Relaxed structures: Ta(110) on HfO2(100) (polar orthorhombic hafnia structure)

The metal film is strained to fit the substrate, and the learned potential PET-MAD placed it. DFT then relaxed the substrate's upper half and the film's two nearest planes, with the rest of the film rigid.

The substrate's slab alone (24 Hf and 48 O atoms), relaxed in r2SCAN+rVV10:
72
Lattice="5.0179 5.0449 0 -10.0359 5.0449 0 0 0 29.7544" pbc="T T F"
O 0.029 1.264 5.5
O -4.989 6.309 5.5
O 0.029 6.309 5.5
O -7.564 3.974 5.725
O -2.546 3.974 5.725
O 2.472 3.974 5.725
Hf -3.812 2.541 6.446
Hf 1.206 2.541 6.446
Hf -3.812 7.586 6.446
Hf -6.225 5.145 6.627
Hf -1.207 5.145 6.627
Hf 3.811 5.145 6.627
O -2.273 1.667 7.285
O -7.291 6.712 7.285
O -2.273 6.712 7.285
O -4.897 3.818 7.59
O 0.121 3.818 7.59
O -4.897 8.863 7.59
O 0.131 1.307 8.073
O -4.887 6.352 8.073
O 0.131 6.352 8.073
O -7.247 4.288 8.456
O -2.229 4.288 8.456
O 2.789 4.288 8.456
Hf -1.204 2.564 9.026
Hf -6.222 7.609 9.026
Hf -1.204 7.609 9.026
Hf -8.882 5.08 9.335
Hf -3.864 5.08 9.335
Hf 1.154 5.08 9.335
O -2.871 1.829 9.875
O -7.889 6.874 9.875
O -2.871 6.874 9.875
O -5.222 3.781 10.414
O -0.204 3.781 10.414
O -5.222 8.826 10.414
O -0.204 1.258 10.576
O -5.222 6.303 10.576
O -0.204 6.303 10.576
O -7.874 4.322 11.085
O -2.856 4.322 11.085
O 2.162 4.322 11.085
Hf -3.862 2.553 11.652
Hf 1.156 2.553 11.652
Hf -3.862 7.598 11.652
Hf -6.224 5.077 11.956
Hf -1.206 5.077 11.956
Hf 3.812 5.077 11.956
O -2.235 1.749 12.531
O -7.253 6.794 12.531
O -2.235 6.794 12.531
O -4.885 3.827 12.91
O 0.133 3.827 12.91
O -4.885 8.872 12.91
O 0.118 1.291 13.398
O -4.899 6.336 13.398
O 0.119 6.336 13.398
O -7.295 4.177 13.69
O -2.277 4.177 13.69
O 2.741 4.177 13.69
Hf -1.208 2.615 14.357
Hf -6.226 7.66 14.357
Hf -1.208 7.66 14.357
Hf -8.83 5.057 14.535
Hf -3.812 5.057 14.535
Hf 1.206 5.057 14.535
O -2.543 1.442 15.259
O -7.561 6.487 15.259
O -2.543 6.487 15.259
O -4.991 3.782 15.482
O 0.027 3.782 15.482
O -4.991 8.827 15.482

The strained film alone (40 Ta atoms), relaxed in r2SCAN+rVV10:
40
Lattice="5.0179 5.0449 0 -10.0359 5.0449 0 0 0 29.7544" pbc="T T F"
Ta -0.764 1.258 17.813
Ta -5.782 3.78 17.813
Ta -2.772 3.78 17.813
Ta 0.239 3.78 17.813
Ta 3.25 3.78 17.813
Ta -7.79 6.303 17.813
Ta -4.779 6.303 17.813
Ta -1.768 6.303 17.813
Ta 1.243 6.303 17.813
Ta -3.775 8.825 17.813
Ta -4.778 2.519 20.084
Ta -1.767 2.519 20.084
Ta 1.244 2.519 20.084
Ta -9.796 5.041 20.084
Ta -6.785 5.041 20.084
Ta -3.774 5.041 20.084
Ta -0.763 5.041 20.084
Ta 2.247 5.041 20.084
Ta -5.781 7.564 20.084
Ta -2.77 7.564 20.084
Ta -0.763 1.256 22.439
Ta -5.78 3.779 22.439
Ta -2.77 3.779 22.439
Ta 0.241 3.779 22.439
Ta 3.252 3.779 22.439
Ta -7.788 6.301 22.439
Ta -4.777 6.301 22.439
Ta -1.766 6.301 22.439
Ta 1.245 6.301 22.439
Ta -3.773 8.824 22.439
Ta -4.777 2.518 24.769
Ta -1.766 2.518 24.769
Ta 1.245 2.518 24.769
Ta -9.795 5.04 24.769
Ta -6.784 5.04 24.769
Ta -3.773 5.04 24.769
Ta -0.763 5.04 24.769
Ta 2.248 5.04 24.769
Ta -5.78 7.563 24.769
Ta -2.77 7.563 24.769
